Relaxed structures from a DFT study of these cases:
- Al on In's site near the interface of amorphous Al2O3 on amorphous In3GaZn2O8
- Al on In's site with added H near the interface of amorphous Al2O3 on amorphous In3GaZn2O8

They can include metastable forms and reference structures, such as a clean host or a free molecule. Learned potentials proposed many of the starting structures, and made any amorphous part.

A periodic cell (Al53Ga10In29O158Zn20, charge -1, net moment 1 μB), relaxed in HSE06:
270
Lattice="11 0 0 0 11 0 0 0 26.1985" pbc="T T T"
O 7.545 9.47 0.248
O 0.348 10.073 0.2
In 8.224 3.535 0.428
O 5.507 7.192 0.604
In 2.572 3.731 0.689
Zn 6.975 0.247 0.81
Zn 3.605 0.34 0.776
O 9.248 5.183 1.003
O 5.987 3.181 1.148
Ga 5.725 5.308 1.053
In 3.438 7.473 1.108
O 1.294 7.706 1.135
In 9.387 9.094 1.109
O 3.855 5.224 1.416
In 0.117 5.984 1.451
Zn 0.04 2.337 1.683
O 9.153 2.272 1.737
O 3.254 9.682 1.756
O 3.285 2.016 1.937
Zn 1.31 9.767 1.977
O 1.022 3.95 2.284
O 5.892 0.132 2.413
O 9.476 7.479 2.413
O 8.878 10.515 2.58
O 0.855 0.75 2.676
O 6.54 5.684 2.735
Zn 8.477 5.728 2.717
In 5.348 2.107 2.794
O 3.906 7.266 3.158
Zn 4.117 5.188 3.425
Ga 2.369 1.499 3.524
Zn 8.863 2.692 3.578
O 0.581 6.481 3.633
In 4.251 9.444 3.588
Ga 10.268 0.001 3.693
O 0.268 9.393 3.66
O 7.139 1.917 4.03
O 9.424 4.499 4.033
Ga 10.216 7.72 4.129
O 4.767 3.539 4.155
O 6.131 8.947 4.201
In 7.256 10.691 4.168
O 3.669 0.394 4.31
In 0.639 4.412 4.334
Zn 2.329 7.09 4.345
In 6.432 6.919 4.582
O 10.035 1.519 4.671
O 2.664 5.248 4.844
O 1.77 2.562 4.904
O 8.54 7.167 5.004
O 2.982 8.706 5.249
Zn 1.2 9.446 5.417
O 8.977 10.177 5.42
In 6.316 2.985 5.618
O 6.856 5.048 5.684
O 10.839 8.088 5.921
Zn 4.533 0.498 6.077
In 8.96 5.019 6.068
O 6.57 0.407 6.231
In 3.091 3.862 6.24
O 0.101 4.842 6.323
O 5.213 6.994 6.306
In 8.992 1.04 6.482
Zn 1.094 1.546 6.509
O 4.551 2.399 6.572
O 8.115 3.007 6.768
In 8.854 8.463 6.812
O 1.323 10.627 6.883
Zn 0.368 6.576 7.101
In 3.961 8.343 7.139
Zn 5.837 5.491 7.326
O 10.546 1.813 7.576
O 9.313 6.465 7.641
O 2.106 2.766 7.737
O 4.587 10.337 7.662
O 1.805 7.765 7.869
O 7.162 8.988 7.911
O 4.167 4.677 8.074
Al 6.479 10.8 8.067
Ga 0.96 9.467 8.23
O 8.205 0.46 8.374
In 4.022 2.492 8.666
O 5.94 1.574 8.834
In 7.724 2.753 8.845
O 10.198 9.186 8.796
O 6.812 4.793 8.919
In 0.352 2.957 9.08
Zn 8.633 5.578 9.236
O 4.382 8.069 9.236
O 9.434 3.823 9.671
Zn 2.292 7.507 9.802
In 6.574 8.201 9.774
O 1.865 9.654 9.838
In 4.005 10.146 9.844
O 3.253 1.082 10.002
O 6.134 10.252 10.026
In 9.261 0.056 10.09
In 4.837 5.18 10.052
Ga 10.156 8.059 10.331
O 10.838 1.309 10.394
O 1.799 3.724 10.364
O 8.495 7.218 10.36
O 0.531 6.912 10.617
Zn 1.494 0.414 10.675
O 4.645 3.216 10.67
O 7.962 1.681 10.833
Zn 5.969 1.54 10.872
O 3.216 6.303 11.037
O 6.01 6.556 11.085
Ga 2.99 2.751 11.511
O 9.847 9.517 11.509
In 9.232 2.956 11.818
In 1.423 5.295 11.8
O 3.735 9.566 12.013
Zn 7.836 6.422 12.104
In 4.483 7.513 12.242
O 2.094 1.314 12.311
O 10.839 4.002 12.405
O 7.961 4.551 12.585
O 5.358 1.226 12.682
O 6.218 8.578 12.716
O 2.91 4.087 12.798
Zn 5.487 10.347 12.866
O 10.019 1.439 13.321
Ga 9.907 8.969 13.282
O 8.682 7.581 13.49
Ga 0.84 1.454 13.598
In 2.452 9.456 13.646
O 0.614 8.396 13.741
O 0.897 5.671 13.985
O 3.425 7.545 13.985
Al 10.954 4.226 14.126
Ga 5.898 2.068 14.195
O 5.682 3.909 14.233
Al 7.534 4.225 14.261
Zn 3.848 4.502 14.323
O 7.699 2.429 14.477
In 7.122 8.505 14.584
O 1.344 10.967 14.571
O 0.94 2.901 14.732
O 6.354 10.453 14.703
O 9.415 9.938 14.812
Al 0.741 7.085 14.928
O 9.448 4.506 15.012
In 9.137 1.091 15.205
O 7.28 5.699 15.354
O 3.05 9.381 15.724
O 10.201 7.256 15.847
Al 3.632 7.633 15.832
O 5.247 1.584 15.923
O 4.046 5.767 15.888
Al 8.972 5.966 15.937
O 5.615 7.68 15.947
O 1.916 6.875 16.196
Al 6.148 0.079 16.305
O 3.003 3.53 16.293
Al 9.763 8.964 16.284
Al 1.813 10.533 16.266
Al 5.765 5.854 16.382
Al 1.22 2.655 16.487
O 8.075 8.481 16.617
O 10.381 2.08 16.679
Al 2.38 5.197 16.693
O 7.83 0.422 16.795
O 2.035 1.153 16.892
O 0.275 9.729 16.939
Al 4.537 2.878 16.952
O 0.645 4.319 17.052
O 5.732 4.19 17.222
Al 9.778 3.59 17.4
O 5.49 9.857 17.397
O 8.891 5.171 17.522
Al 6.531 8.282 17.482
O 8.04 2.906 17.841
O 3.836 7.76 17.861
O 6.617 6.415 17.959
Al 7.263 4.48 18.107
O 2.578 10.277 18.22
Al 7.913 1.25 18.347
Al 4.071 9.414 18.332
O 2.533 5.322 18.45
O 4.203 2.048 18.453
Al 2.536 1.157 18.715
Al 0.82 9.644 18.677
O 1.426 2.594 18.834
Al 2.689 6.981 18.949
Al 1.087 4.393 19.076
O 6.462 0.635 19.16
O 10.195 3.517 19.191
O 1.311 8.023 19.161
O 6.795 8.559 19.24
O 10.143 9.121 19.289
O 9.323 0.914 19.37
O 0.022 5.781 19.445
O 0.77 0.228 19.575
Al 10.883 1.877 19.551
Al 7.19 6.83 19.688
O 7.484 4.779 19.866
Al 10.646 7.466 19.911
Al 5.068 1.579 19.97
Al 9.418 5.07 19.954
O 8.904 6.838 20.028
O 4.503 9.395 20.129
Al 6.353 10.023 20.276
Al 9.468 10.387 20.268
O 3.338 0.919 20.399
O 3.404 6.81 20.552
O 1.804 4.353 20.917
O 5.904 6.423 20.869
O 5.898 2.87 20.977
O 7.949 10.24 21.052
O 0.423 1.93 21.29
Al 6.111 4.671 21.331
Al 4.797 7.803 21.291
O 5.548 0.404 21.374
Al 0.931 0.217 21.483
Al 3.773 10.523 21.472
O 9.817 4.668 21.633
O 0.13 7.456 21.624
O 2.058 9.855 21.554
Al 2.914 5.532 21.654
O 10.384 10.438 21.751
O 6.135 8.828 21.945
Al 1.339 3.135 22.103
O 4.331 4.604 22.215
Al 6.49 1.707 22.319
Al 1.671 8.186 22.398
Al 0.079 5.786 22.529
O 3.594 8.289 22.585
Al 7.513 9.616 22.641
O 8.146 2.333 22.704
O 7.15 4.889 22.84
O 1.852 6.331 22.814
O 2.732 2.454 23.017
Al 8.803 4.157 22.996
O 3.954 10.947 23.282
O 1.002 0.446 23.435
O 0.594 4.069 23.355
Al 10.398 10.009 23.439
O 6.977 0.108 23.54
Al 4.117 3.43 23.53
O 8.924 8.924 23.458
O 5.557 2.413 23.692
O 9.752 5.92 23.745
Al 2.631 0.892 23.88
O 0.702 8.829 23.859
O 4.952 6.447 24.082
Al 6.499 5.781 24.249
Al 4.095 7.917 24.219
Al 8.561 1.579 24.274
Al 5.38 10.817 24.339
Al 9.184 7.409 24.416
O 9.808 0.344 24.556
O 9.323 3.382 24.612
O 7.494 7.139 24.84
O 5.342 9.113 24.803
Al 0.061 3.82 25
O 3.983 3.39 25.312
O 2.769 8.066 25.348
Al 0.517 0.598 25.356
O 2.336 0.64 25.553
O 7.446 1.804 25.644
Al 5.659 2.578 25.601
O 6.562 4.641 25.599
Al 0.967 8.42 25.631
O 5.168 0.765 25.821
O 10.201 7.816 25.779
Al 6.495 8.234 25.829
O 0.399 2.298 25.891
O 1.018 4.914 25.99

A periodic cell (Al53Ga10HIn29O158Zn20, net moment 1 μB), relaxed in r2SCAN:
271
Lattice="11 0 0 0 11 0 0 0 26.1985" pbc="T T T"
O 0.345 10.077 0.215
O 7.545 9.472 0.27
In 8.239 3.514 0.421
O 5.539 7.167 0.64
In 2.551 3.73 0.676
Zn 6.94 0.242 0.814
Zn 3.593 0.34 0.776
O 9.227 5.189 1.004
Ga 5.731 5.274 1.063
In 3.459 7.457 1.113
In 9.403 9.117 1.117
O 5.974 3.182 1.174
O 1.312 7.733 1.167
O 3.851 5.218 1.433
In 0.099 6.017 1.427
Zn 0.034 2.357 1.681
O 9.152 2.249 1.759
O 3.271 9.681 1.751
O 3.29 2.013 1.944
Zn 1.329 9.749 1.973
O 1.018 3.953 2.284
O 5.883 0.106 2.447
O 9.463 7.484 2.432
O 8.89 10.519 2.621
O 0.852 0.758 2.66
Zn 8.469 5.72 2.714
In 5.336 2.103 2.821
O 6.533 5.642 2.774
O 3.951 7.27 3.182
Zn 4.153 5.198 3.429
Ga 2.361 1.501 3.516
Zn 8.867 2.704 3.59
O 0.595 6.486 3.626
In 4.306 9.46 3.567
Ga 10.311 0.031 3.681
O 0.293 9.401 3.67
O 7.146 1.926 4.042
O 9.42 4.507 4.044
Ga 10.239 7.725 4.133
O 4.73 3.535 4.21
O 6.174 8.938 4.227
In 7.287 10.694 4.182
O 3.644 0.384 4.318
In 0.643 4.422 4.33
Zn 2.33 7.117 4.309
In 6.47 6.921 4.597
O 10.041 1.522 4.701
O 1.76 2.559 4.903
O 2.686 5.293 4.851
O 8.588 7.154 5.052
O 3.045 8.679 5.274
Zn 1.268 9.461 5.387
O 8.991 10.15 5.477
In 6.312 2.955 5.66
O 6.816 5.055 5.708
O 10.938 8.069 5.92
Zn 4.478 0.465 6.081
In 8.962 5.045 6.079
O 6.539 0.419 6.242
In 3.12 3.839 6.179
O 0.111 4.813 6.346
In 8.995 1.029 6.508
Zn 1.082 1.543 6.505
O 4.53 2.358 6.596
O 5.543 7.253 6.557
O 8.14 3.017 6.79
In 8.99 8.475 6.848
O 1.411 10.626 6.869
Zn 0.438 6.541 7.1
In 3.905 8.324 7.207
Zn 5.864 5.519 7.368
H 6.503 8.29 7.381
O 10.569 1.683 7.665
O 2.084 2.798 7.709
O 9.372 6.483 7.671
O 4.581 10.339 7.69
O 1.838 7.76 7.906
O 7.119 8.875 7.923
O 4.184 4.728 8.05
Al 6.411 10.896 8.095
Ga 0.975 9.484 8.212
O 8.18 0.337 8.347
In 3.987 2.534 8.676
O 10.199 9.17 8.748
O 5.945 1.627 8.807
In 7.722 2.821 8.87
O 6.834 4.83 8.958
In 0.372 2.993 9.069
Zn 8.656 5.617 9.253
O 4.421 8.094 9.343
O 9.466 3.864 9.658
Zn 2.285 7.526 9.855
O 1.823 9.672 9.853
In 3.977 10.166 9.876
O 3.222 1.105 10.009
O 6.138 10.343 9.99
In 9.279 0.083 10.059
In 4.844 5.194 10.07
In 6.581 8.295 10.137
Ga 10.171 8.065 10.324
O 1.856 3.705 10.36
O 8.489 7.247 10.383
O 10.812 1.384 10.464
O 0.525 6.899 10.606
Zn 1.453 0.434 10.689
O 4.67 3.212 10.663
O 7.956 1.694 10.787
Zn 5.978 1.561 10.867
O 3.212 6.303 11.05
O 6.028 6.467 11.222
Ga 3.027 2.708 11.531
O 9.871 9.537 11.478
In 9.293 2.899 11.805
In 1.45 5.273 11.811
O 3.733 9.573 12.014
Zn 7.908 6.317 12.107
O 2.106 1.271 12.334
In 4.485 7.498 12.278
O 10.866 3.997 12.405
O 6.277 8.69 12.505
O 7.992 4.476 12.562
O 5.306 1.272 12.662
O 2.936 4.052 12.808
Zn 5.441 10.396 12.86
O 10.009 1.405 13.306
Ga 9.914 8.975 13.255
O 8.679 7.572 13.431
Ga 0.831 1.442 13.604
In 2.433 9.486 13.639
O 0.613 8.379 13.702
O 0.933 5.656 13.998
O 3.416 7.559 13.988
Al 10.963 4.224 14.131
Ga 5.873 2.099 14.181
O 5.688 3.938 14.214
Al 7.554 4.211 14.254
Zn 3.839 4.505 14.34
O 7.684 2.411 14.474
In 7.124 8.498 14.514
O 1.284 10.952 14.588
O 0.931 2.887 14.731
O 6.294 10.411 14.666
O 9.384 9.916 14.785
Al 0.746 7.087 14.917
O 9.441 4.503 14.991
In 9.134 1.078 15.207
O 7.283 5.713 15.316
O 3.049 9.396 15.711
O 10.197 7.252 15.819
Al 3.631 7.647 15.84
O 5.223 1.578 15.896
O 4.038 5.775 15.88
Al 8.966 5.966 15.933
O 5.615 7.688 15.898
O 1.911 6.897 16.198
Al 6.117 0.065 16.272
O 2.994 3.534 16.28
Al 9.751 8.957 16.275
Al 1.804 10.529 16.276
Al 5.766 5.853 16.352
Al 1.218 2.652 16.491
O 8.067 8.465 16.589
O 10.377 2.065 16.684
Al 2.362 5.204 16.681
O 7.801 0.397 16.772
O 2.044 1.151 16.882
Al 4.525 2.873 16.941
O 0.259 9.725 16.934
O 0.629 4.322 17.035
O 5.729 4.183 17.191
Al 9.766 3.58 17.399
O 5.475 9.852 17.38
O 8.872 5.16 17.507
Al 6.527 8.285 17.46
O 8.025 2.885 17.824
O 6.601 6.42 17.937
O 3.84 7.76 17.851
Al 7.248 4.461 18.099
O 2.569 10.265 18.213
Al 7.897 1.227 18.333
Al 4.069 9.414 18.34
O 4.198 2.043 18.444
O 2.529 5.319 18.439
Al 2.527 1.15 18.712
Al 0.807 9.634 18.676
O 1.414 2.591 18.816
Al 2.69 6.978 18.943
Al 1.088 4.39 19.081
O 6.45 0.62 19.161
O 10.176 3.507 19.189
O 1.306 8.014 19.157
O 6.8 8.567 19.225
O 10.131 9.111 19.288
O 9.308 0.897 19.36
O 0.013 5.771 19.446
Al 10.867 1.868 19.544
O 0.767 0.223 19.568
Al 7.183 6.834 19.672
O 7.472 4.768 19.855
Al 10.638 7.457 19.913
Al 5.059 1.576 19.965
Al 9.407 5.058 19.961
O 8.894 6.83 20.03
O 4.503 9.389 20.135
Al 6.353 10.019 20.28
Al 9.453 10.374 20.272
O 3.331 0.914 20.398
O 3.396 6.808 20.549
O 1.806 4.338 20.907
O 5.9 6.424 20.857
O 5.888 2.868 20.968
O 7.941 10.233 21.071
O 0.411 1.924 21.285
Al 6.105 4.672 21.319
Al 4.792 7.797 21.294
O 5.542 0.399 21.385
Al 0.924 0.21 21.478
Al 3.77 10.52 21.482
O 9.807 4.658 21.642
Al 2.91 5.524 21.649
O 0.123 7.45 21.628
O 2.055 9.849 21.557
O 10.38 10.426 21.752
O 6.131 8.814 21.965
Al 1.34 3.12 22.099
O 4.332 4.605 22.213
Al 6.474 1.71 22.309
Al 1.67 8.175 22.401
Al 0.077 5.777 22.539
O 3.594 8.278 22.593
O 8.138 2.306 22.697
Al 7.517 9.593 22.659
O 7.149 4.875 22.834
O 1.853 6.32 22.818
O 2.737 2.437 23.009
Al 8.786 4.108 22.986
O 3.954 10.93 23.301
O 0.991 0.44 23.444
O 0.602 4.056 23.352
Al 10.404 10.003 23.445
Al 4.111 3.429 23.529
O 8.932 8.907 23.482
O 6.994 0.097 23.573
O 5.556 2.41 23.696
O 9.78 5.904 23.781
Al 2.627 0.883 23.886
O 0.707 8.82 23.871
O 4.955 6.427 24.11
Al 4.101 7.903 24.224
Al 8.511 1.511 24.267
Al 6.508 5.761 24.252
Al 9.199 7.39 24.441
Al 5.38 10.8 24.359
O 9.8 0.326 24.576
O 9.307 3.364 24.611
O 5.349 9.095 24.827
O 7.505 7.114 24.864
Al 0.039 3.842 24.99
O 3.974 3.39 25.315
Al 0.503 0.612 25.367
O 2.776 8.055 25.357
O 2.325 0.648 25.566
Al 5.656 2.59 25.607
O 6.555 4.597 25.59
Al 0.981 8.417 25.638
O 7.434 1.785 25.666
O 5.162 0.763 25.84
O 10.221 7.788 25.816
Al 6.51 8.216 25.85
O 0.4 2.322 25.9
O 1.002 4.944 25.98

A periodic cell (Al53Ga10HIn29O158Zn20, charge +1), relaxed in r2SCAN:
271
Lattice="11 0 0 0 11 0 0 0 26.1985" pbc="T T T"
O 0.389 10.142 0.218
In 8.313 3.491 0.313
O 7.54 9.437 0.284
In 2.527 3.719 0.616
O 5.572 7.113 0.637
Zn 6.898 0.191 0.833
Zn 3.562 0.354 0.769
O 9.306 5.168 0.955
Ga 5.732 5.212 1.051
In 3.502 7.448 1.116
In 9.411 9.156 1.138
O 5.956 3.157 1.164
O 1.361 7.779 1.205
O 3.847 5.2 1.425
In 0.14 6.064 1.425
Zn 0.028 2.427 1.636
O 9.148 2.267 1.74
O 3.284 9.696 1.757
O 3.283 2.025 1.942
Zn 1.337 9.783 1.976
O 1.032 3.985 2.295
O 9.446 7.494 2.44
O 5.868 0.077 2.488
O 0.844 0.803 2.649
Zn 8.509 5.693 2.635
O 8.869 10.545 2.624
O 6.581 5.602 2.737
In 5.325 2.09 2.805
O 3.999 7.262 3.202
Zn 4.073 5.15 3.399
Ga 2.351 1.54 3.512
Ga 10.312 0.085 3.641
Zn 8.839 2.722 3.557
O 0.584 6.519 3.643
In 4.31 9.495 3.566
O 0.269 9.438 3.665
O 7.13 1.934 4.032
O 9.399 4.519 4.037
Ga 10.203 7.748 4.14
O 4.71 3.524 4.185
In 7.28 10.697 4.206
O 3.621 0.405 4.329
In 0.62 4.44 4.326
Zn 2.33 7.13 4.277
O 6.153 8.933 4.268
In 6.475 6.908 4.464
O 10.014 1.549 4.682
O 1.745 2.582 4.91
O 2.681 5.312 4.862
O 8.543 7.168 5.047
O 3.011 8.692 5.261
Zn 1.216 9.47 5.388
O 8.959 10.173 5.494
In 6.288 2.992 5.62
O 6.744 5.114 5.677
O 10.863 8.108 5.925
Zn 4.476 0.513 6.081
In 8.928 5.072 6.058
O 6.518 0.423 6.232
In 3.078 3.863 6.205
O 0.086 4.848 6.33
In 8.979 1.064 6.49
Zn 1.077 1.554 6.502
O 4.529 2.408 6.595
O 5.537 7.324 6.598
O 8.097 3.059 6.761
In 8.891 8.497 6.865
O 1.381 10.634 6.87
Zn 0.376 6.578 7.085
H 6.196 7.983 7.051
In 3.808 8.409 7.205
Zn 5.847 5.491 7.36
O 10.549 1.756 7.616
O 2.08 2.793 7.721
O 9.313 6.483 7.659
O 4.536 10.375 7.679
O 1.777 7.785 7.886
O 7.069 8.917 7.896
O 4.149 4.779 8.028
Al 6.423 10.83 8.074
Ga 0.922 9.507 8.22
O 8.169 0.419 8.352
In 3.982 2.52 8.673
O 5.917 1.6 8.819
O 10.157 9.192 8.758
In 7.699 2.784 8.854
O 6.804 4.812 8.937
In 0.347 2.986 9.084
Zn 8.633 5.595 9.253
O 4.335 8.111 9.278
O 9.425 3.843 9.647
Zn 2.26 7.551 9.847
O 1.804 9.679 9.842
In 6.56 8.255 9.921
In 3.967 10.182 9.89
O 3.2 1.111 10.012
O 6.123 10.305 9.991
In 9.237 0.081 10.08
In 4.795 5.199 10.062
O 1.833 3.727 10.346
O 8.472 7.245 10.349
Ga 10.142 8.072 10.325
O 10.799 1.357 10.426
O 4.639 3.223 10.647
O 0.503 6.91 10.582
Zn 1.436 0.427 10.697
O 7.93 1.688 10.807
Zn 5.95 1.564 10.869
O 3.192 6.323 11.042
O 6 6.533 11.105
Ga 2.993 2.722 11.525
O 9.839 9.543 11.476
In 9.232 2.924 11.826
In 1.429 5.293 11.803
O 3.725 9.577 12.001
Zn 7.861 6.385 12.09
O 2.078 1.288 12.326
In 4.486 7.513 12.268
O 10.844 3.993 12.371
O 7.931 4.525 12.52
O 6.251 8.642 12.585
O 5.294 1.254 12.654
O 2.921 4.072 12.793
Zn 5.464 10.378 12.864
O 9.987 1.409 13.294
Ga 9.9 8.989 13.262
O 8.677 7.584 13.428
Ga 0.806 1.443 13.603
In 2.432 9.486 13.638
O 0.604 8.389 13.686
O 0.908 5.667 13.963
O 3.407 7.557 13.979
Al 10.941 4.232 14.097
Ga 5.862 2.099 14.168
O 5.665 3.938 14.194
Al 7.527 4.238 14.223
Zn 3.821 4.513 14.336
O 7.676 2.431 14.428
In 7.114 8.493 14.541
O 1.281 10.957 14.581
O 0.907 2.901 14.718
O 6.313 10.431 14.67
O 9.386 9.93 14.792
O 9.411 4.53 14.917
Al 0.732 7.091 14.9
In 9.105 1.091 15.203
O 7.261 5.729 15.303
O 3.035 9.394 15.707
O 10.184 7.254 15.805
Al 3.621 7.646 15.837
O 5.217 1.586 15.886
O 4.03 5.775 15.881
Al 8.957 5.957 15.905
O 5.602 7.693 15.919
O 1.897 6.887 16.181
Al 6.109 0.073 16.274
O 2.979 3.534 16.271
Al 9.746 8.958 16.276
Al 1.79 10.529 16.274
Al 5.758 5.858 16.361
Al 1.194 2.654 16.477
O 8.06 8.478 16.596
O 10.355 2.078 16.678
Al 2.352 5.203 16.683
O 7.79 0.412 16.779
O 2.014 1.154 16.884
Al 4.516 2.878 16.931
O 0.253 9.719 16.942
O 0.617 4.313 17.059
O 5.726 4.184 17.191
Al 9.758 3.57 17.445
O 5.47 9.861 17.388
O 8.864 5.143 17.473
Al 6.522 8.29 17.47
O 3.829 7.766 17.848
O 8.018 2.879 17.861
O 6.608 6.415 17.946
Al 7.249 4.462 18.1
O 2.562 10.265 18.213
Al 4.065 9.417 18.346
Al 7.895 1.217 18.351
O 4.19 2.031 18.428
O 2.524 5.32 18.437
Al 2.517 1.143 18.707
Al 0.803 9.623 18.682
O 1.404 2.58 18.84
Al 2.694 6.976 18.944
Al 1.095 4.383 19.092
O 6.452 0.601 19.187
O 10.161 3.5 19.236
O 1.306 8.004 19.169
O 6.808 8.564 19.233
O 10.134 9.098 19.309
O 9.306 0.886 19.381
O 0.012 5.751 19.497
O 0.763 0.21 19.587
Al 10.866 1.859 19.569
Al 7.195 6.832 19.675
Al 5.046 1.553 19.94
O 7.483 4.76 19.864
Al 10.648 7.448 19.941
Al 9.409 5.053 20.031
O 8.9 6.825 20.064
O 4.511 9.381 20.144
Al 6.365 10.002 20.301
Al 9.462 10.363 20.292
O 3.344 0.891 20.39
O 3.421 6.8 20.537
O 5.878 2.86 20.934
O 1.835 4.323 20.896
O 5.913 6.416 20.86
O 7.952 10.212 21.099
O 0.411 1.917 21.308
Al 6.098 4.668 21.299
Al 4.803 7.787 21.288
O 5.54 0.379 21.413
Al 0.924 0.201 21.488
Al 3.771 10.5 21.496
Al 2.938 5.511 21.63
O 2.06 9.845 21.579
O 9.762 4.68 21.741
O 0.145 7.435 21.655
O 10.387 10.412 21.776
O 6.15 8.785 21.967
Al 1.38 3.105 22.092
O 4.353 4.587 22.201
Al 6.417 1.722 22.257
Al 1.697 8.164 22.416
Al 0.147 5.771 22.581
O 3.624 8.279 22.596
O 8.112 2.154 22.692
Al 7.558 9.504 22.665
O 7.15 4.79 22.816
O 1.924 6.327 22.809
Al 8.71 3.881 22.916
O 2.777 2.401 22.975
O 0.692 4.071 23.334
O 3.951 10.9 23.332
O 0.988 0.434 23.471
Al 4.125 3.413 23.518
O 8.986 8.856 23.497
Al 10.452 9.982 23.468
O 7.027 10.975 23.65
O 5.565 2.374 23.688
Al 2.63 0.88 23.895
O 0.751 8.809 23.896
O 10.13 5.958 24.014
O 5.012 6.398 24.102
Al 8.344 1.219 24.235
Al 6.558 5.711 24.241
Al 4.122 7.854 24.22
Al 5.373 10.733 24.382
Al 9.296 7.377 24.505
O 9.789 0.284 24.594
O 9.285 3.49 24.56
O 5.37 9.034 24.837
Al 10.973 4.097 24.929
O 7.58 7.053 24.858
O 3.995 3.384 25.299
Al 0.479 0.714 25.364
O 2.813 8.044 25.373
O 2.311 0.776 25.584
Al 5.663 2.567 25.607
O 6.577 4.55 25.582
O 7.43 1.741 25.662
Al 1.023 8.457 25.666
O 5.162 0.725 25.85
Al 6.549 8.153 25.837
O 0.351 2.453 25.859
O 10.254 7.857 25.898
O 1.069 5.03 25.99
